Relaxed structures from a DFT study of these cases:
- the reaction Zn(PMe3)* + PMe3(g) → Zn(PMe3)2* at a top Zn atom (originally bonded to 4 F and 1 O) on fluorinated wurtzite ZnO(10-10), with 11.9 F per nm²
- a top Zn atom (originally bonded to 4 F and 1 O) carrying 2 PMe3 on fluorinated wurtzite ZnO(10-10), with 11.9 F per nm²
- a top Zn atom (originally bonded to 4 F and 1 O) carrying 1 PMe3 on fluorinated wurtzite ZnO(10-10), with 11.9 F per nm²
- the reaction Zn* + 2 F* + 2 PMe3(g) → Zn vacancy + ZnF2(PMe3)2(g) at a top Zn atom (originally bonded to 4 F and 1 O) on fluorinated wurtzite ZnO(10-10), with 11.9 F per nm²
- the reaction Zn* + 2 F* → Zn vacancy + ZnF2(g) at a top Zn atom (originally bonded to 4 F and 1 O) on fluorinated wurtzite ZnO(10-10), with 11.9 F per nm²
- the reaction Zn(PMe3)2* + 2 F* → Zn vacancy + ZnF2(PMe3)2(g) at a top Zn atom (originally bonded to 4 F and 1 O) on fluorinated wurtzite ZnO(10-10), with 11.9 F per nm²

They can include metastable forms and reference structures, such as a clean host or a free molecule. Learned potentials proposed many of the starting structures, and made any amorphous part.

A slab (C6F32H18O48P2Zn64), relaxed in r2SCAN+rVV10 with the first 72 atoms held:
170
Lattice="12.232 0 0 -5.4269 10.9622 0 0 0 32.5" pbc="T T F"
F 7.604 2.604 6
F 3.189 5.344 6
F -1.225 8.085 6
F 6.592 10.825 6
F 5.708 0.108 6.566
F 1.293 2.848 6.566
F 9.11 5.589 6.566
F 4.696 8.329 6.566
Zn 0.763 1.065 7.164
Zn 8.58 3.806 7.164
Zn 4.166 6.546 7.164
Zn -0.249 9.287 7.164
Zn 6.806 1.475 7.353
Zn 2.391 4.216 7.353
Zn -2.023 6.957 7.353
Zn 5.794 9.697 7.353
O 2.419 0.333 7.753
O 10.237 3.073 7.753
O 5.822 5.814 7.753
O 1.407 8.554 7.753
F 8.484 0.379 7.923
F 4.069 3.119 7.923
F -0.345 5.86 7.923
F 7.472 8.6 7.923
O 11.643 0.29 8.563
Zn 10.093 1.431 8.645
O 7.228 3.031 8.563
Zn 5.678 4.171 8.645
O 2.813 5.771 8.563
Zn 1.264 6.912 8.645
O -1.601 8.512 8.563
Zn -3.151 9.652 8.645
Zn 3.641 1.34 8.679
Zn -0.774 4.081 8.679
Zn 7.043 6.822 8.679
Zn 2.629 9.562 8.679
F 5.519 0.695 8.988
F 1.105 3.436 8.988
F 8.922 6.176 8.988
F 4.507 8.917 8.988
Zn 12.2 0.006 10.413
Zn 7.785 2.747 10.413
Zn 3.371 5.487 10.413
Zn -1.044 8.228 10.413
O 9.46 1.704 10.505
O 5.045 4.444 10.505
O 0.63 7.185 10.505
O -3.784 9.925 10.505
O 3.331 1.725 10.573
O -1.083 4.466 10.573
O 6.734 7.206 10.573
O 2.319 9.947 10.573
Zn 6.114 0.017 10.766
Zn 1.699 2.757 10.766
Zn -2.716 5.498 10.766
Zn 5.102 8.238 10.766
Zn 9.171 0.023 11.44
Zn 10.832 2.724 11.447
Zn 4.756 2.763 11.44
Zn 0.342 5.504 11.44
Zn 6.417 5.465 11.447
Zn -4.073 8.244 11.44
Zn 2.002 8.205 11.447
Zn -2.412 10.946 11.447
O 0.27 1.677 11.48
O 6.446 1.766 11.519
O 8.087 4.417 11.48
O 2.031 4.507 11.519
O -2.384 7.247 11.519
O 3.673 7.158 11.48
O -0.742 9.898 11.48
O 5.433 9.988 11.519
O 2.443 0.297 13.313
O 8.669 0.314 13.336
Zn 7.029 1.381 13.339
O 10.325 3.024 13.327
O 4.206 3.116 13.287
O -0.179 5.869 13.296
Zn 4.247 6.841 13.346
O 7.614 8.549 13.325
O 1.492 8.593 13.321
Zn -0.21 9.571 13.329
Zn 0.761 1.338 13.356
Zn 8.659 4.106 13.371
Zn 2.569 4.166 13.371
O 5.92 5.814 13.351
Zn -1.878 6.871 13.382
Zn 5.936 9.601 13.401
Zn 3.856 1.393 14.058
Zn -0.512 4.122 14.087
O 5.517 0.375 14.166
O 1.159 3.089 14.227
O 7.28 3.052 14.24
Zn 7.413 6.77 14.185
Zn 1.188 6.886 14.209
Zn 5.632 4.082 14.308
O 9.062 5.779 14.321
O 2.83 5.865 14.335
O 4.51 8.542 14.312
O -1.597 8.589 14.293
Zn 2.847 9.626 14.328
O 11.671 0.317 14.374
Zn 9.974 1.374 14.401
Zn -3.315 9.606 14.358
F 3.189 1.627 15.913
F -0.958 4.67 15.881
F 6.836 7.665 15.883
Zn 6.03 0.092 15.981
F 0.669 7.416 16.038
Zn 1.421 2.752 16.117
O 4.929 4.231 16.069
Zn 3.455 5.471 16.109
Zn -1.068 8.354 16.111
O 2.304 10.06 16.148
Zn 0.118 0.087 16.226
O 9.307 1.801 16.179
Zn 7.792 3.008 16.166
Zn 4.887 8.19 16.168
O -3.68 9.95 16.273
Zn 9.462 5.284 16.425
O 7.656 4.811 16.643
F 6.278 1.808 16.924
F -2.449 7.23 16.935
F 5.292 9.971 16.899
O 0.184 1.769 17.082
F 2.358 4.145 17.077
O -0.483 9.874 17.117
Zn 8.922 0.208 17.335
O 4.343 6.754 17.267
Zn 4.557 2.92 17.41
Zn 6.091 5.524 17.421
Zn 10.716 2.501 17.491
Zn -4.088 8.373 17.454
Zn -2.251 10.728 17.533
Zn 1.34 9.118 17.642
F 10.061 4.179 18.051
F 3.735 1.452 18.359
F 7.034 7.135 18.393
F 1.679 7.566 18.64
F 9.965 1.139 18.706
F 5.179 4.287 18.728
H 0.887 3.685 18.806
H 0.284 5.35 18.798
F -3.133 9.489 18.782
F 2.46 10.263 18.773
Zn 3.502 6.799 19.02
C 0.703 4.563 19.423
H 6.599 9.082 19.466
H 5.278 10.293 19.462
H 3.222 2.903 19.981
C 5.785 9.519 20.038
H -0.012 4.307 20.207
P 2.268 5.112 20.169
P 4.63 8.221 20.537
C 3.044 3.599 20.801
H 6.198 9.973 20.942
H 6.393 6.671 21.001
H 2.941 9.834 20.995
H 4.007 3.832 21.255
H 1.133 6.839 21.415
H 2.388 3.125 21.533
C 5.639 7.162 21.62
C 3.487 9.126 21.622
C 1.683 5.939 21.689
H 5.027 6.396 22.096
H 2.778 8.459 22.107
H 1.022 5.271 22.245
H 2.524 6.214 22.326
H 6.137 7.759 22.387
H 4.052 9.671 22.381

A molecule (C6F2H18P2Zn), relaxed in r2SCAN+rVV10:
29
C6F2H18P2Zn
Zn -0.685 0.198 -0.033
F -1.398 0.712 -1.678
F -1.725 0.2 1.515
P 0.611 1.937 0.837
C 1.053 1.653 2.575
C -0.616 3.274 0.92
C 2.08 2.725 0.101
H 0.178 1.217 3.059
H 1.335 2.582 3.075
H 1.878 0.944 2.641
H -1.487 2.882 1.447
H -0.224 4.152 1.436
H -0.922 3.541 -0.092
H 2.915 2.025 0.098
H 1.859 2.999 -0.93
H 2.367 3.62 0.657
P -0.448 -1.987 -0.825
C 0.258 -2.029 -2.497
C -2.184 -2.454 -1.082
C 0.279 -3.423 0.028
H -0.188 -1.203 -3.052
H 0.049 -2.976 -2.998
H 1.337 -1.876 -2.452
H -2.274 -3.417 -1.587
H -2.645 -1.667 -1.68
H -2.691 -2.49 -0.117
H -0.164 -3.512 1.02
H 0.098 -4.345 -0.529
H 1.354 -3.282 0.144
